Relaxed structures from a DFT study of O3 adsorbed on amorphous Al2O3 with 7.2 F per nm²

They can include metastable forms and reference structures, such as a clean host or a free molecule. Learned potentials proposed many of the starting structures, and made any amorphous part.

A slab (Al36F8H6O56), relaxed in r2SCAN+rVV10 with the first 52 atoms held:
106
Lattice="10.3634 0 0 -0.0736 10.699 0 0 0 28" pbc="T T F"
H 0.559 4.656 5
H 9.607 0.713 5.199
H 5.632 10.403 5.731
O 0.467 5.129 5.829
O 9.748 10.666 5.761
H 9.216 6.821 6.071
O 5.081 10.394 6.52
H 5.85 3.325 6.611
H 1.074 0.032 6.696
O 8.667 6.339 6.703
O 9.895 2.857 6.856
O 7.309 9.059 6.923
O 7.394 1.112 7.008
O 5.21 2.731 7.013
O 2.407 3.369 7.13
Al 9.449 4.684 7.081
Al 1.776 5.05 7.104
O 2.843 6.349 7.106
Al 8.641 10.293 7.097
O 1.708 0.529 7.281
Al 1.059 2.227 7.485
Al 5.694 1.061 7.626
O 7.882 4.029 7.639
O 9.609 8.793 7.656
Al 8.473 2.212 7.85
Al 5.698 9.097 7.78
Al 8.071 7.673 7.858
O 3.776 9.044 8.201
Al 3.864 3.176 8.336
O 0.419 4.942 8.326
O 9.387 0.712 8.424
Al 3.141 7.388 8.432
O 4.031 1.361 8.509
O 6.329 7.542 8.528
Al 2.936 10.63 8.5
O 5.972 10.427 8.972
Al 6.879 4.149 9.114
O 0.801 2.328 9.245
O 5.134 4.168 9.174
Al 10.305 8.272 9.16
O 1.593 7.613 9.329
O 9.011 7.104 9.36
O 7.605 2.534 9.503
O 2.728 4.054 9.619
Al 0.226 0.58 9.739
O 4.096 6.629 9.674
Al 0.954 4.024 9.782
O 1.936 10.629 9.955
O 7.274 5.504 10.122
Al 5.875 6.843 10.183
O 9.971 9.604 10.252
Al 4.009 4.947 10.604
Al 8.878 5.947 10.706
Al 5.892 10.09 10.682
O 10.067 4.609 10.887
Al 8.134 1.835 11.039
Al 1.982 7.235 11.042
O 9.812 1.266 11.225
O 6.341 8.375 11.212
O 7.014 0.558 11.469
O 2.478 5.624 11.527
O 5.211 5.714 11.65
O 0.299 7.429 11.654
Al 2.6 10.426 11.685
O 4.458 10.546 11.66
Al 10.073 9.137 11.903
O 2.762 8.526 11.977
O 8.054 3.239 12.102
O 2.302 1.427 12.329
O 5.219 2.487 12.295
O 8.608 5.897 12.53
O 0.9 10.179 12.587
Al 0.452 1.2 12.75
Al 9.559 4.273 12.705
Al 5.743 0.685 12.941
F 0.436 3.007 12.911
O 8.836 8.506 12.941
Al 7.053 8.489 12.962
Al 3.618 2.33 13.051
Al 6.642 3.15 13.181
Al 2.258 5.221 13.267
Al 5.122 5.951 13.389
Al 9.965 6.961 13.358
O 0.548 5.431 13.473
O 3.233 3.885 13.588
Al 2.749 8.143 13.72
O 6.593 9.994 13.684
O 6.484 7.049 13.805
O 3.455 6.525 13.852
O 9.52 1.179 14.035
O 6.174 4.635 13.979
F 4.27 1.036 14.06
O 6.82 1.677 14.076
F 1.05 7.878 14.154
Al 7.672 5.643 14.266
O 8.717 4.081 14.385
F 3.422 9.309 14.646
Al 7.923 0.398 14.665
F 8.994 6.722 14.858
Al 9.418 2.627 15.142
F 8.276 9.877 15.715
F 0.522 2.96 15.823
F 8.294 1.787 16.131
O 5.155 5.856 16.162
O 7.301 5.506 16.285
O 6.133 5.523 16.843

A slab (Al36F8H6O56), relaxed in r2SCAN+rVV10 with the first 52 atoms held:
106
Lattice="10.3634 0 0 -0.0736 10.699 0 0 0 28" pbc="T T F"
H 0.559 4.656 5
H 9.607 0.713 5.199
H 5.632 10.403 5.731
O 0.467 5.129 5.829
O 9.748 10.666 5.761
H 9.216 6.821 6.071
O 5.081 10.394 6.52
H 5.85 3.325 6.611
H 1.074 0.032 6.696
O 8.667 6.339 6.703
O 9.895 2.857 6.856
O 7.309 9.059 6.923
O 7.394 1.112 7.008
O 5.21 2.731 7.013
O 2.407 3.369 7.13
Al 9.449 4.684 7.081
Al 1.776 5.05 7.104
O 2.843 6.349 7.106
Al 8.641 10.293 7.097
O 1.708 0.529 7.281
Al 1.059 2.227 7.485
Al 5.694 1.061 7.626
O 7.882 4.029 7.639
O 9.609 8.793 7.656
Al 8.473 2.212 7.85
Al 5.698 9.097 7.78
Al 8.071 7.673 7.858
O 3.776 9.044 8.201
Al 3.864 3.176 8.336
O 0.419 4.942 8.326
O 9.387 0.712 8.424
Al 3.141 7.388 8.432
O 4.031 1.361 8.509
O 6.329 7.542 8.528
Al 2.936 10.63 8.5
O 5.972 10.427 8.972
Al 6.879 4.149 9.114
O 0.801 2.328 9.245
O 5.134 4.168 9.174
Al 10.305 8.272 9.16
O 1.593 7.613 9.329
O 9.011 7.104 9.36
O 7.605 2.534 9.503
O 2.728 4.054 9.619
Al 0.226 0.58 9.739
O 4.096 6.629 9.674
Al 0.954 4.024 9.782
O 1.936 10.629 9.955
O 7.274 5.504 10.122
Al 5.875 6.843 10.183
O 9.971 9.604 10.252
Al 4.009 4.947 10.604
Al 8.878 5.944 10.707
Al 5.892 10.093 10.682
O 10.067 4.606 10.89
Al 8.132 1.84 11.044
Al 1.989 7.237 11.041
O 9.811 1.267 11.227
O 6.341 8.377 11.21
O 7.014 0.56 11.469
O 2.483 5.627 11.53
O 5.216 5.715 11.642
O 0.305 7.431 11.652
Al 2.601 10.427 11.686
O 4.459 10.55 11.658
Al 10.074 9.138 11.902
O 2.77 8.526 11.979
O 8.053 3.239 12.114
O 2.3 1.425 12.329
O 5.222 2.491 12.304
O 8.611 5.897 12.534
O 0.901 10.177 12.588
Al 9.558 4.273 12.713
Al 0.45 1.197 12.753
Al 5.747 0.69 12.941
F 0.427 3.001 12.928
O 8.837 8.506 12.938
Al 7.053 8.489 12.957
Al 3.618 2.326 13.052
Al 6.639 3.159 13.201
Al 2.264 5.22 13.27
Al 9.974 6.959 13.348
Al 5.135 5.952 13.375
O 0.553 5.428 13.473
O 3.223 3.876 13.584
Al 2.765 8.138 13.721
O 6.594 9.994 13.682
O 6.482 7.059 13.812
O 3.472 6.519 13.856
O 9.519 1.165 14.042
O 6.174 4.646 13.993
F 4.271 1.029 14.058
O 6.824 1.676 14.08
F 1.064 7.872 14.151
Al 7.676 5.644 14.288
O 8.714 4.082 14.402
Al 7.918 0.39 14.674
F 3.433 9.3 14.656
F 9.018 6.734 14.852
Al 9.409 2.616 15.147
F 8.245 9.854 15.725
F 0.504 2.953 15.846
F 8.294 1.759 16.133
O 7.135 5.68 16.245
O 7.162 6.91 16.719
O 6.817 7.046 17.879

A slab (Al36F8H6O56), relaxed in r2SCAN+rVV10 with the first 52 atoms held:
106
Lattice="10.3634 0 0 -0.0736 10.699 0 0 0 28" pbc="T T F"
H 0.559 4.656 5
H 9.607 0.713 5.199
H 5.632 10.403 5.731
O 0.467 5.129 5.829
O 9.748 10.666 5.761
H 9.216 6.821 6.071
O 5.081 10.394 6.52
H 5.85 3.325 6.611
H 1.074 0.032 6.696
O 8.667 6.339 6.703
O 9.895 2.857 6.856
O 7.309 9.059 6.923
O 7.394 1.112 7.008
O 5.21 2.731 7.013
O 2.407 3.369 7.13
Al 9.449 4.684 7.081
Al 1.776 5.05 7.104
O 2.843 6.349 7.106
Al 8.641 10.293 7.097
O 1.708 0.529 7.281
Al 1.059 2.227 7.485
Al 5.694 1.061 7.626
O 7.882 4.029 7.639
O 9.609 8.793 7.656
Al 8.473 2.212 7.85
Al 5.698 9.097 7.78
Al 8.071 7.673 7.858
O 3.776 9.044 8.201
Al 3.864 3.176 8.336
O 0.419 4.942 8.326
O 9.387 0.712 8.424
Al 3.141 7.388 8.432
O 4.031 1.361 8.509
O 6.329 7.542 8.528
Al 2.936 10.63 8.5
O 5.972 10.427 8.972
Al 6.879 4.149 9.114
O 0.801 2.328 9.245
O 5.134 4.168 9.174
Al 10.305 8.272 9.16
O 1.593 7.613 9.329
O 9.011 7.104 9.36
O 7.605 2.534 9.503
O 2.728 4.054 9.619
Al 0.226 0.58 9.739
O 4.096 6.629 9.674
Al 0.954 4.024 9.782
O 1.936 10.629 9.955
O 7.274 5.504 10.122
Al 5.875 6.843 10.183
O 9.971 9.604 10.252
Al 4.009 4.947 10.604
Al 8.877 5.946 10.708
Al 5.894 10.091 10.683
O 10.068 4.611 10.888
Al 8.134 1.838 11.043
Al 1.986 7.239 11.041
O 9.813 1.268 11.226
O 6.343 8.376 11.212
O 7.021 0.553 11.473
O 2.483 5.629 11.529
O 5.216 5.713 11.64
O 0.304 7.433 11.654
Al 2.604 10.426 11.686
O 4.463 10.547 11.663
Al 10.074 9.14 11.904
O 2.769 8.525 11.98
O 8.056 3.24 12.109
O 2.307 1.425 12.329
O 5.23 2.485 12.301
O 8.61 5.901 12.534
O 0.902 10.181 12.586
Al 0.457 1.203 12.748
Al 9.558 4.276 12.71
Al 5.753 0.686 12.945
F 0.438 3.01 12.913
O 8.838 8.507 12.942
Al 3.626 2.326 13.049
Al 7.053 8.487 12.961
Al 6.645 3.158 13.198
Al 2.263 5.22 13.267
Al 5.128 5.938 13.373
Al 9.972 6.961 13.352
O 0.553 5.431 13.473
O 3.237 3.882 13.571
Al 2.764 8.137 13.722
O 6.603 9.992 13.695
O 6.474 7.05 13.805
O 3.469 6.517 13.857
O 9.53 1.182 14.038
O 6.174 4.64 13.99
F 4.277 1.032 14.061
O 6.832 1.675 14.078
F 1.063 7.876 14.153
Al 7.672 5.647 14.291
O 8.718 4.085 14.395
Al 7.937 0.4 14.666
F 3.438 9.298 14.654
F 9.015 6.729 14.86
Al 9.419 2.628 15.147
F 8.312 9.877 15.714
F 0.517 2.969 15.839
F 8.303 1.771 16.131
O 7.195 5.532 16.256
O 7.055 7.697 16.524
O 6.981 6.581 17.023

A slab (Al36F8H6O56), relaxed in r2SCAN+rVV10 with the first 52 atoms held:
106
Lattice="10.3634 0 0 -0.0736 10.699 0 0 0 28" pbc="T T F"
H 0.559 4.656 5
H 9.607 0.713 5.199
H 5.632 10.403 5.731
O 0.467 5.129 5.829
O 9.748 10.666 5.761
H 9.216 6.821 6.071
O 5.081 10.394 6.52
H 5.85 3.325 6.611
H 1.074 0.032 6.696
O 8.667 6.339 6.703
O 9.895 2.857 6.856
O 7.309 9.059 6.923
O 7.394 1.112 7.008
O 5.21 2.731 7.013
O 2.407 3.369 7.13
Al 9.449 4.684 7.081
Al 1.776 5.05 7.104
O 2.843 6.349 7.106
Al 8.641 10.293 7.097
O 1.708 0.529 7.281
Al 1.059 2.227 7.485
Al 5.694 1.061 7.626
O 7.882 4.029 7.639
O 9.609 8.793 7.656
Al 8.473 2.212 7.85
Al 5.698 9.097 7.78
Al 8.071 7.673 7.858
O 3.776 9.044 8.201
Al 3.864 3.176 8.336
O 0.419 4.942 8.326
O 9.387 0.712 8.424
Al 3.141 7.388 8.432
O 4.031 1.361 8.509
O 6.329 7.542 8.528
Al 2.936 10.63 8.5
O 5.972 10.427 8.972
Al 6.879 4.149 9.114
O 0.801 2.328 9.245
O 5.134 4.168 9.174
Al 10.305 8.272 9.16
O 1.593 7.613 9.329
O 9.011 7.104 9.36
O 7.605 2.534 9.503
O 2.728 4.054 9.619
Al 0.226 0.58 9.739
O 4.096 6.629 9.674
Al 0.954 4.024 9.782
O 1.936 10.629 9.955
O 7.274 5.504 10.122
Al 5.875 6.843 10.183
O 9.971 9.604 10.252
Al 4.009 4.947 10.604
Al 8.877 5.947 10.707
Al 5.893 10.09 10.683
O 10.068 4.609 10.888
Al 8.133 1.837 11.041
Al 1.985 7.236 11.041
O 9.812 1.267 11.227
O 6.342 8.375 11.213
O 7.016 0.557 11.47
O 2.48 5.626 11.529
O 5.213 5.715 11.644
O 0.301 7.429 11.653
Al 2.602 10.424 11.686
O 4.46 10.547 11.66
Al 10.073 9.137 11.902
O 2.766 8.524 11.978
O 8.055 3.24 12.106
O 2.302 1.424 12.329
O 5.225 2.487 12.299
O 8.61 5.898 12.532
O 0.901 10.177 12.586
Al 0.454 1.197 12.749
Al 9.56 4.275 12.704
Al 5.747 0.688 12.941
F 0.43 3.002 12.924
O 8.837 8.507 12.942
Al 3.621 2.327 13.049
Al 7.053 8.485 12.964
Al 6.642 3.157 13.194
Al 2.262 5.222 13.268
Al 5.128 5.949 13.379
Al 9.969 6.961 13.353
O 0.55 5.428 13.475
O 3.227 3.879 13.576
Al 2.759 8.14 13.721
O 6.599 9.994 13.683
O 6.482 7.05 13.811
O 3.466 6.521 13.855
O 9.524 1.168 14.04
O 6.172 4.641 13.985
F 4.275 1.035 14.059
O 6.827 1.677 14.079
F 1.058 7.873 14.152
Al 7.675 5.644 14.282
O 8.711 4.075 14.385
F 3.419 9.319 14.639
Al 7.922 0.391 14.661
F 9.001 6.735 14.856
Al 9.427 2.62 15.133
F 8.271 9.893 15.737
F 0.52 2.977 15.827
F 8.302 1.816 16.143
O 7.015 5.67 16.205
O 8.934 5.101 17.071
O 7.739 5.341 17.242

A slab (Al36F8H6O56), relaxed in r2SCAN+rVV10 with the first 52 atoms held:
106
Lattice="10.3634 0 0 -0.0736 10.699 0 0 0 28" pbc="T T F"
H 0.559 4.656 5
H 9.607 0.713 5.199
H 5.632 10.403 5.731
O 0.467 5.129 5.829
O 9.748 10.666 5.761
H 9.216 6.821 6.071
O 5.081 10.394 6.52
H 5.85 3.325 6.611
H 1.074 0.032 6.696
O 8.667 6.339 6.703
O 9.895 2.857 6.856
O 7.309 9.059 6.923
O 7.394 1.112 7.008
O 5.21 2.731 7.013
O 2.407 3.369 7.13
Al 9.449 4.684 7.081
Al 1.776 5.05 7.104
O 2.843 6.349 7.106
Al 8.641 10.293 7.097
O 1.708 0.529 7.281
Al 1.059 2.227 7.485
Al 5.694 1.061 7.626
O 7.882 4.029 7.639
O 9.609 8.793 7.656
Al 8.473 2.212 7.85
Al 5.698 9.097 7.78
Al 8.071 7.673 7.858
O 3.776 9.044 8.201
Al 3.864 3.176 8.336
O 0.419 4.942 8.326
O 9.387 0.712 8.424
Al 3.141 7.388 8.432
O 4.031 1.361 8.509
O 6.329 7.542 8.528
Al 2.936 10.63 8.5
O 5.972 10.427 8.972
Al 6.879 4.149 9.114
O 0.801 2.328 9.245
O 5.134 4.168 9.174
Al 10.305 8.272 9.16
O 1.593 7.613 9.329
O 9.011 7.104 9.36
O 7.605 2.534 9.503
O 2.728 4.054 9.619
Al 0.226 0.58 9.739
O 4.096 6.629 9.674
Al 0.954 4.024 9.782
O 1.936 10.629 9.955
O 7.274 5.504 10.122
Al 5.875 6.843 10.183
O 9.971 9.604 10.252
Al 4.009 4.947 10.604
Al 8.883 5.935 10.686
Al 5.905 10.079 10.678
O 10.07 4.599 10.884
Al 8.142 1.822 11.033
Al 1.975 7.248 11.044
O 9.831 1.277 11.232
O 6.344 8.368 11.208
O 7.067 0.507 11.469
O 2.458 5.649 11.526
O 5.233 5.708 11.621
O 0.293 7.438 11.66
Al 2.612 10.426 11.686
O 4.477 10.547 11.658
Al 10.063 9.141 11.908
O 2.759 8.539 11.976
O 8.088 3.226 12.096
O 2.333 1.436 12.333
O 5.329 2.435 12.261
O 8.613 5.884 12.503
O 0.9 10.186 12.586
Al 9.586 4.252 12.692
Al 0.47 1.205 12.757
Al 5.791 0.669 12.936
F 0.489 3.012 12.946
O 8.827 8.488 12.947
Al 3.701 2.339 12.958
Al 7.033 8.461 12.962
Al 6.699 3.13 13.207
O 3.478 4.009 13.26
Al 2.267 5.228 13.293
Al 5.077 5.856 13.356
Al 9.963 6.961 13.364
O 0.537 5.423 13.455
Al 2.75 8.158 13.72
O 6.593 9.965 13.703
O 3.463 6.549 13.848
O 6.452 7 13.765
F 4.311 1.079 14.039
O 6.184 4.607 14.018
O 9.551 1.186 14.055
O 6.878 1.644 14.075
Al 7.668 5.633 14.104
F 1.046 7.864 14.161
O 8.687 4.065 14.363
F 3.374 9.37 14.621
Al 7.954 0.344 14.673
F 8.922 6.665 14.854
Al 9.334 2.61 15.163
O 2.862 2.771 15.62
O 2.293 4.862 15.556
F 8.378 9.792 15.651
F 0.331 3.008 16.014
F 8.255 1.687 16.137
O 2.815 3.878 16.185
